Relaxed structures: amorphous Ge49S36Se15

A learned potential made each cell by melting and quenching, and DFT then relaxed it at 0 K.

A cell of the glass, with its volume free (Ge49S36Se15), relaxed in r2SCAN+rVV10:
100
Lattice="13.5082 0 0 0 13.5082 0 0 0 13.5082" pbc="T T T"
S 7.69 4.418 0.032
S 5.191 11.241 0.006
Ge 9.377 12.567 0.223
Ge 1.254 2.138 0.29
Se 6.841 7.954 0.414
S 4.109 5.34 0.69
S 1.182 11.215 0.659
Ge 6.512 0.838 0.773
S 8.777 10.559 0.892
Ge 9.088 6.216 1.167
S 13.099 1.106 1.462
Ge 3.57 2.182 1.536
S 10.876 4.261 1.635
Ge 12.963 9.941 1.648
Ge 7.178 2.971 1.812
Ge 5.63 12.31 1.906
S 3.554 9.179 2.039
S 10.075 0.14 2.056
Ge 9.556 2.369 2.16
Ge 5.603 8.241 2.428
Ge 10.393 10.64 2.648
S 3.684 13.374 2.644
Ge 4.769 5.875 2.818
Se 10.675 8.131 2.775
Ge 6.511 10.439 3.417
Se 8.303 5.923 3.636
S 0.502 8.996 3.702
Ge 6.459 4.324 3.789
S 2.743 5.983 3.833
Ge 2.61 8.238 3.837
S 6.791 0.807 4.011
Se 10.182 2.245 4.441
Se 8.576 11.031 4.358
Ge 1.064 12.442 4.638
Se 0.481 1.472 4.664
Se 12.183 5.469 4.685
Ge 4.654 0.414 4.874
S 3.886 2.775 4.92
Ge 11.956 8.09 4.862
Ge 9.774 4.601 5.367
S 5.441 10.635 5.481
Se 12.288 11.64 5.465
S 5.718 7.248 5.774
Ge 4.069 8.797 5.839
Ge 8.004 1.421 5.914
Ge 2.051 2.263 6.22
Ge 5.926 3.309 6.172
Ge 11.612 0.285 6.617
Ge 7.503 9.891 6.822
S 2.181 12.05 6.839
Ge 8.058 12.435 6.946
Ge 12.81 5.31 7.004
Ge 5.251 5.536 7.211
S 0.685 8.588 7.189
Ge 1.537 4.377 7.447
Ge 13.392 10.813 7.712
S 11.537 3.531 7.785
Se 9.565 6.397 7.876
Ge 2.025 0.493 7.991
Ge 2.788 8.543 7.969
S 10.154 12.272 7.977
Ge 3.13 6.075 8.316
Ge 11.9 7.166 8.362
S 13.278 0.327 8.494
S 4.79 2.565 8.583
S 5.859 9.585 8.579
S 11.19 9.234 8.662
S 6.911 13.304 8.929
S 8.364 2.823 9.044
S 6.584 5.771 9.094
Ge 9.88 4.402 9.189
S 1.302 3.428 9.52
Ge 9.003 8.453 9.504
Ge 12.767 2.282 9.775
Ge 6.372 11.309 9.808
Ge 3.096 1.763 9.962
Ge 9.18 13.162 10.012
Ge 2.795 9.889 10.112
Ge 6.254 3.612 10.164
S 12.77 6.322 10.282
Se 4.065 11.983 10.321
S 3.409 5.56 10.46
S 0.73 10.65 10.575
Ge 5.233 6.991 10.713
Se 8.369 10.861 10.972
Ge 10.842 5.605 11.192
S 9.488 7.3 11.594
S 0.736 0.934 11.836
S 3.111 8.769 12.028
S 10.76 2.157 12.359
Se 11.313 12.102 12.389
S 7.927 0.34 12.619
Ge 1.101 9.659 12.597
Ge 3.414 12.525 12.829
Se 4.662 1.458 12.885
Ge 12.314 0.642 12.952
Ge 11.682 4.085 13.033
Ge 5.921 5.887 12.971
Se 0.516 4.378 13.204
Se 13.017 8.195 13.43

A cell of the glass, with its volume free (Ge49S36Se15), relaxed in r2SCAN+rVV10:
100
Lattice="13.621 0 0 0 13.621 0 0 0 13.621" pbc="T T T"
Se 11.719 7.544 0.135
S 5.898 2.025 0.277
Ge 6.408 4.325 0.571
S 6.637 12.306 0.847
Se 1.84 7.417 0.882
S 13.296 0.927 1.089
Ge 2.714 3.851 1.388
S 9.921 10.254 1.563
Ge 8.917 8.064 1.73
S 3.658 10.598 1.681
Ge 1.478 11.114 1.654
Ge 5.798 7.334 1.838
Se 9.821 1.861 1.861
Ge 11.185 13.362 1.871
S 4.684 4.69 2.133
Ge 0.752 5.563 2.187
Ge 3.568 8.434 2.34
Ge 7.86 11.135 2.254
S 8.068 4.623 2.442
Ge 1.102 13.445 2.432
Ge 2.876 1.541 2.671
Ge 7.536 0.997 2.885
S 0.245 9.745 2.944
S 7.167 9.136 3.007
Se 4.671 0.198 3.593
S 11.831 6.091 3.651
Ge 9.617 3.416 3.894
Ge 10.037 7.44 3.982
Se 8.371 12.514 4.015
Ge 6.829 5.866 4.07
Ge 1.953 8.814 4.176
S 13.399 13.082 4.242
S 1.525 6.555 4.432
S 2.081 2.675 4.485
Se 10.833 9.459 5.008
S 7.864 2.049 5.071
Ge 6.273 3.69 5.274
S 8.726 6.298 5.383
Ge 13.077 6.564 5.48
Ge 3.6 13.229 5.657
Ge 3.924 2.899 5.773
Ge 1.214 12.492 5.872
Ge 1.126 9.984 6.215
Se 4.848 11.254 6.171
S 10.442 0.035 6.294
Ge 12.414 1.452 6.25
S 13.332 4.559 6.506
Ge 12.501 8.791 6.578
S 5.21 7.413 6.72
S 3.057 4.571 7.033
S 4.057 1.147 7.202
S 6.669 4.027 7.494
Se 8.643 11.195 7.555
Ge 4.958 5.394 7.727
Ge 11.188 11.958 7.739
Se 0.25 13.616 7.723
Ge 8.71 0.102 8.078
S 2.137 9.404 8.148
S 11.461 2.507 8.306
Ge 3.869 10.798 8.273
Ge 12.867 4.269 8.685
S 8.189 7.728 8.722
Ge 6.006 7.947 8.734
Ge 11.334 8.407 8.871
Ge 9.17 9.669 9.374
S 5.509 9.937 9.548
S 9.519 4.971 9.633
Se 1.088 3.093 9.73
Se 3.395 12.64 9.694
S 10.354 13.157 9.762
Ge 11.514 6.04 9.864
Se 5.051 6.138 9.985
S 12.852 9.399 10.245
Ge 11.79 1.328 10.378
S 7.725 2.596 10.843
Ge 9.89 3.104 10.977
S 1.096 6.595 10.983
S 6.521 13.378 11.283
Se 0.06 12.485 11.515
Ge 1.183 4.504 11.619
Ge 7.894 5.4 11.695
Ge 8.324 10.003 11.696
Ge 4.809 1.45 11.773
Ge 3.836 11.528 11.806
S 2.494 9.708 11.913
Ge 11.713 5.649 12.329
Ge 3.11 6.946 12.282
Ge 12.262 9.499 12.393
Ge 6.291 11.329 12.42
Ge 0.897 0.901 12.503
Ge 7.901 1.1 12.735
S 3.166 4.197 12.676
Ge 8.068 7.801 12.826
Ge 0.716 10.709 12.948
S 9.817 4.497 12.961
Ge 10.243 10.89 12.953
S 13.199 4.149 13.171
Se 5.761 8.466 13.192
S 10.465 13.059 13.248
Se 3.246 13.477 13.208

A cell of the glass, with its volume free (Ge49S36Se15), relaxed in r2SCAN+rVV10:
100
Lattice="13.5074 0 0 0 13.5074 0 0 0 13.5074" pbc="T T T"
Se 3.549 12.83 0.057
Se 9.224 10.924 0.221
S 11.589 0.372 0.343
Ge 7.225 7.533 0.36
Ge 1.394 11.528 0.607
Se 10.782 5.361 0.697
Ge 13.483 8.133 0.77
S 5.765 3.954 0.864
S 0.743 5.709 0.854
S 7.489 0.821 1.009
S 3.682 6.716 1.431
Ge 12.792 3.941 1.5
Se 2.083 9.479 1.465
Ge 7.774 3.033 1.674
Ge 3.675 3.161 1.723
Ge 5.757 6.173 1.784
S 8.871 7.894 2.012
Ge 8.36 12.198 2.186
Ge 10.696 13.198 2.303
S 0.983 1.501 2.604
Ge 0.684 12.763 2.591
Ge 2.275 5.315 2.697
Ge 9.75 5.947 2.825
S 4.608 1.482 2.987
S 10.674 1.782 3.299
S 12.266 11.863 3.259
Ge 8.029 4.419 3.79
S 12.886 4.386 3.833
Ge 9.432 9.653 3.855
Ge 2.684 1.025 4.017
S 2.334 12.318 4.091
Ge 6.347 6.176 4.198
Ge 1.296 7.25 4.435
S 7.133 10.297 4.371
Ge 11.583 6.057 4.481
S 4.462 4.987 4.704
Se 7.52 0.448 4.885
Se 12.572 8.151 5.008
Se 3.066 8.793 5.218
Ge 9.677 1.451 5.268
Se 9.248 8.003 5.721
S 8.884 3.575 5.805
S 2.558 2.204 5.87
Ge 6.8 8.204 5.905
Ge 7.908 11.833 5.868
S 13.094 0.397 5.964
Ge 4.825 2.835 6.12
Se 1.508 5.404 6.316
Se 10.202 11.397 6.304
Ge 10.729 5.005 6.618
Ge 3.916 6.227 6.709
Ge 11.119 0.106 6.828
Se 0.118 10.445 7.044
Ge 1.19 12.763 7.236
Ge 2.192 9.434 7.316
S 12.03 3.361 7.37
S 6.568 11.297 7.543
S 7.164 6.059 7.614
S 4.567 0.728 8.135
S 4.121 4.13 8.105
Ge 9.276 6.058 8.448
Ge 1.049 6.127 8.532
S 3.59 10.75 8.482
S 8.191 0.817 8.573
Ge 6.363 13.111 8.839
Ge 6.243 4.374 8.92
S 2.429 7.825 8.879
S 12.513 6.84 9.029
Ge 11.549 13.437 9.301
Ge 11.848 9.386 9.541
S 0.255 13.096 9.471
Ge 11.859 3.577 9.726
S 9.368 4.084 9.691
Ge 5.582 7.965 9.747
Ge 3.291 1.179 9.981
Ge 0.907 2.126 9.98
Ge 7.59 2.524 10.041
Se 1.658 4.86 10.404
Se 10.41 11.65 10.408
S 7.635 9.092 10.49
Ge 2.886 10.342 10.596
S 11.076 1.58 10.691
Ge 9.133 7.353 10.672
Ge 0.463 9.8 10.997
S 6.061 12.409 10.951
Se 5.846 5.69 11.059
Ge 3.758 12.545 11.168
Ge 12.937 5.977 11.31
S 4.477 2.356 11.521
S 10.939 8.26 11.529
Se 4.27 8.725 11.786
S 0.868 7.846 12.095
S 0.939 1.868 12.31
Ge 8.022 5.804 12.261
Ge 8.427 1.246 12.364
Ge 10.022 12.818 12.538
Ge 6.65 9.826 12.637
S 13.343 11.341 12.562
Ge 3.015 1.851 13.15
Ge 9.166 3.724 13.214

A cell of the glass, with its volume free (Ge49S36Se15), relaxed in r2SCAN+rVV10:
100
Lattice="13.4026 0 0 0 13.4026 0 0 0 13.4026" pbc="T T T"
Se 3.006 10.09 0.007
Se 0.069 2.788 0.133
S 5.754 7.005 0.11
S 9.445 7.422 0.154
Ge 10.497 5.293 0.752
S 2.528 0.001 0.934
Ge 3.025 2.243 1.029
S 5.494 2.129 1.091
Ge 1.112 9.036 1.087
Ge 7.575 7.466 1.39
Ge 5.169 10.528 1.43
S 9.847 1.15 1.591
Ge 9.193 12.365 1.917
Se 12.394 6.77 1.955
Ge 10.759 8.693 1.989
S 12.799 12.752 2.083
Se 2.266 5.372 2.299
S 7.572 9.348 2.519
Ge 3.769 12.403 2.556
Ge 0.482 10.87 2.673
Ge 4.865 5.817 2.856
Ge 2.141 7.712 2.972
Ge 6.71 2.072 3.1
S 7.85 6.036 3.091
S 4.359 8.067 3.208
S 7.296 12.992 3.223
S 2.654 2.218 3.491
Ge 11.132 12.047 3.481
Ge 10.463 3.765 3.733
S 12.771 3.089 3.886
Ge 9.298 7.714 3.883
Ge 4.552 0.955 4.001
S 2.268 11.305 3.96
S 12.24 10.14 4.112
Ge 2.293 4.328 4.522
Ge 0.279 0.831 4.61
Se 10.973 6.002 5.043
Se 1.053 7.664 5.12
S 11.181 0.205 5.162
S 9.223 10.781 5.31
Ge 7.37 12.029 5.264
Se 4.462 4.873 5.43
S 5.45 10.973 5.458
Ge 0.089 4.146 5.904
Ge 5.64 8.635 5.926
S 9.833 2.9 5.982
Ge 8.278 8.697 5.988
Ge 7.468 2.284 6.079
Se 4.711 1.08 6.434
Ge 2.998 8.504 6.355
S 7.519 5.733 6.537
S 1.215 2.08 6.56
Ge 9.636 5.016 6.732
S 8.023 0.056 6.879
Ge 10.292 12.41 7.024
Se 0.465 12.122 7.096
Ge 11.704 9.486 7.532
Ge 2.47 10.796 7.637
S 9.693 8.176 7.742
Ge 3.759 4.828 7.904
Ge 4.016 12.798 8.051
Ge 0.872 0.711 8.343
S 2.947 7.058 8.296
S 5.383 9.243 8.31
Ge 6.367 5.023 8.412
Se 13.007 7.592 8.371
S 7.248 2.838 8.474
Ge 7.212 10.697 8.681
S 10.486 5.009 8.758
Se 10.489 1.345 8.988
S 2.812 0.758 9.444
S 5.829 12.608 9.477
Ge 9.202 3.343 9.681
Ge 12.681 1.86 9.825
S 0.299 3.856 9.772
Ge 4.635 7.648 9.955
S 11.418 10.301 9.956
Se 1.795 10.663 9.982
Se 7.682 5.968 10.237
Ge 9.811 8.372 10.232
Ge 13.394 8.843 10.395
Se 7.694 9.598 10.825
Ge 3.876 9.891 11.077
S 4.8 4.006 11.511
Ge 4.528 12.421 11.58
S 9.535 12.513 11.822
Ge 8.192 2.528 11.882
Ge 13.316 4.532 11.887
S 11.216 5.246 11.888
Ge 12.388 1.196 12.143
Ge 5.651 1.821 12.063
S 13.231 12.547 12.107
Ge 6.457 5.3 12.177
Se 1.427 6.281 12.29
Ge 11.439 11.105 12.309
Ge 10.018 1.124 12.765
Ge 12.92 7.766 12.973
Ge 8.311 10.87 13.187
S 6.261 12.094 13.239
S 8.037 4.226 13.371

A cell of the glass, with its volume free (Ge49S36Se15), relaxed in r2SCAN+rVV10:
100
Lattice="13.4828 0 0 0 13.4828 0 0 0 13.4828" pbc="T T T"
Ge 7.679 8.053 0.065
S 7.61 4.814 0.242
Ge 2.278 5.194 0.29
S 10.886 12.509 0.451
S 4.489 6.368 0.582
S 2.499 9.177 0.755
Ge 8.546 2.699 1.005
S 12.115 8.989 0.959
S 6.042 9.467 1.052
Ge 2.718 11.556 1.471
Ge 5.896 5.034 1.702
Ge 12.219 5.538 1.887
Ge 8.905 6.15 1.884
Ge 11.474 10.919 1.91
S 1.034 6.292 2.009
Se 2.264 1.013 2.105
Ge 2.879 3.352 2.103
S 5.164 3.019 2.155
Ge 4.42 8.152 2.196
Ge 0.618 8.637 2.395
Ge 12.254 1.399 2.763
S 9.525 3.922 2.809
S 13.308 11.552 3.059
S 12.945 3.624 3.151
Se 9.619 10.522 3.318
Se 6.831 6.389 3.374
Se 9.82 0.833 3.658
S 5.475 13.081 3.679
Se 11.517 7.062 3.802
Ge 3.412 0.338 4.11
Ge 8.178 2.658 4.43
Ge 2.499 3.774 4.516
S 13.367 0.901 4.807
Ge 9.993 12.239 4.944
S 3.726 5.61 4.969
S 3.531 10.083 5.033
Ge 12.596 12.27 5.081
Ge 0.19 3.948 5.382
Ge 12.862 6.25 5.537
S 3.615 2.084 5.564
Se 7.099 9.057 5.58
Ge 6.33 0.579 5.668
Ge 2.757 12.096 5.802
Se 0.918 8.022 5.978
S 9.378 3.562 6.308
Ge 9.143 5.961 6.331
Ge 4.996 9.409 6.573
S 0.681 11.646 6.606
Ge 12.367 2.158 6.672
Ge 2.635 6.541 6.677
Ge 8.178 12.448 6.761
S 10.404 9.383 6.861
Ge 4.622 12.947 7.336
S 11.448 5.989 7.36
Ge 5.853 4.686 7.532
Ge 8.317 9.966 7.481
S 4.345 7.543 7.738
S 0.746 1.593 7.992
S 6.601 2.244 7.992
Ge 11.491 11.125 8.021
Se 9.681 0.449 8.1
Se 1.648 4.868 8.063
S 7.823 5.982 8.358
Se 5.208 10.847 8.439
Ge 8.845 2.841 8.55
Ge 2.058 9.437 8.77
Ge 12.103 7.308 9.122
Se 13.02 9.529 9.221
Se 3.711 0.608 9.269
S 11.54 3.203 9.58
S 4.793 4.489 9.68
Ge 5.281 2.312 9.847
Ge 8.106 8.884 9.817
Ge 0.631 6.09 9.946
S 10.036 11.058 9.936
Ge 13.31 1.873 9.969
S 2.163 7.682 10.469
Ge 7.596 5.066 10.633
Ge 9.721 13.316 10.602
Ge 10.31 7.916 10.653
S 2.447 10.749 10.768
S 7.215 12.746 10.78
Se 12.761 13.192 10.789
Se 6.597 7.37 11.193
Ge 7.171 10.548 11.406
S 1.125 2.78 11.565
S 9.771 5.881 11.638
Ge 2.128 12.951 11.65
Ge 11.315 4.131 11.68
S 5.858 2.217 11.991
Ge 11.117 9.993 11.982
Ge 0.192 4.81 12.12
Ge 0.974 9.447 12.063
Ge 4.888 9.882 12.416
Ge 6.653 0.225 12.924
S 10.36 2.547 12.947
S 8.815 10.1 13.023
Se 4.369 12.28 13.096
Ge 12.772 0.335 13.354
S 0.877 11.894 13.441

A cell of the glass, with its volume free (Ge49S36Se15), relaxed in r2SCAN+rVV10:
100
Lattice="13.4564 0 0 0 13.4564 0 0 0 13.4564" pbc="T T T"
S 13.058 4.959 0.434
Se 3.888 1.651 0.499
S 2.599 6.5 0.493
Ge 6.945 9.104 0.502
S 9.531 13.284 0.533
Ge 9.502 2.329 0.952
Ge 10.334 9.9 1.24
Ge 11.486 12.173 1.277
Se 13.442 1.326 1.427
Ge 10.78 5.083 1.401
Ge 7.65 12.44 1.641
Ge 5.85 4.082 1.726
Se 4.51 9.231 1.807
Ge 1.991 2.486 1.908
Ge 3.549 11.48 1.966
Ge 11.133 7.623 2.068
Se 0.027 8.368 2.191
S 7.59 2.553 2.349
S 7.125 5.98 2.349
Ge 0.895 4.774 2.364
Se 8.299 10.242 2.571
Ge 6.035 0.721 2.705
Ge 2.054 6.988 2.876
Se 1.425 11.317 3.137
S 4.951 11.76 3.71
S 12.727 4.091 3.774
S 2.823 1.652 3.859
Ge 11.835 11.991 3.965
S 10.023 7.614 4.06
S 9.766 13.153 4.114
Ge 1.65 13.31 4.417
Ge 6.521 5.95 4.492
Se 4.804 4.307 4.707
Ge 9.808 5.163 4.681
S 5.939 8.145 4.657
S 12.999 0.341 4.878
Ge 10.107 1.928 4.917
Ge 6.665 0.332 5.142
Ge 10.24 9.574 5.41
Ge 3.759 10.637 5.485
Ge 8.236 11.813 5.511
S 0.493 7.12 5.698
Ge 13.169 5.016 5.798
S 7.952 2.125 5.872
S 7.984 5.556 6.062
S 2.815 12.86 6.362
Ge 12.269 8.448 6.646
Ge 4.657 0.864 6.682
S 1.23 3.668 6.699
Ge 6.46 8.741 6.717
Se 11.075 5.026 6.833
Se 0.19 10.414 6.93
Ge 4.605 3.396 6.999
Ge 3.259 7.456 6.963
S 5.646 10.794 6.983
S 8.706 8.66 7.123
Ge 10.894 0.933 7.252
Ge 2.835 4.977 7.638
Se 9.383 12.46 7.623
Ge 7.714 1.174 8.163
S 5.536 7.308 8.174
S 6.259 3.509 8.618
S 9.727 2.252 8.789
Se 12.564 0.279 8.919
Se 4.548 0.231 9.018
Ge 12.044 7.663 9.023
S 2.369 8.12 9.103
Ge 9.449 9.845 9.076
Ge 0.99 9.968 9.094
S 13.015 5.731 9.516
Ge 5.019 9.27 9.783
S 1.962 11.809 9.771
S 2.788 4.756 9.887
S 9.935 7.428 9.857
S 7.302 10.263 9.942
Ge 13.267 2.572 10.011
Ge 5.315 2.134 10.264
S 12.788 9.305 10.417
Ge 10.548 0.647 10.518
Ge 1.436 6.448 10.659
Ge 9.948 4.164 10.814
S 7.138 1.103 11.238
S 1.443 1.534 11.318
Ge 3.642 11.165 11.253
Ge 8.393 11.528 11.642
S 11.513 2.514 11.71
Se 5.372 7.772 11.791
Ge 3.992 3.494 12.022
Ge 10.856 7.495 12.061
Ge 8.228 2.868 12.221
S 2.134 9.81 12.514
Se 12.541 12.077 12.533
Se 6.351 4.372 12.697
S 9.393 9.386 12.667
S 9.672 5.666 12.859
Ge 0.841 0.164 12.992
Ge 0.334 7.21 13.188
Ge 3.632 8.378 13.235
S 6.561 11.42 13.202
Ge 3.183 12.846 13.26
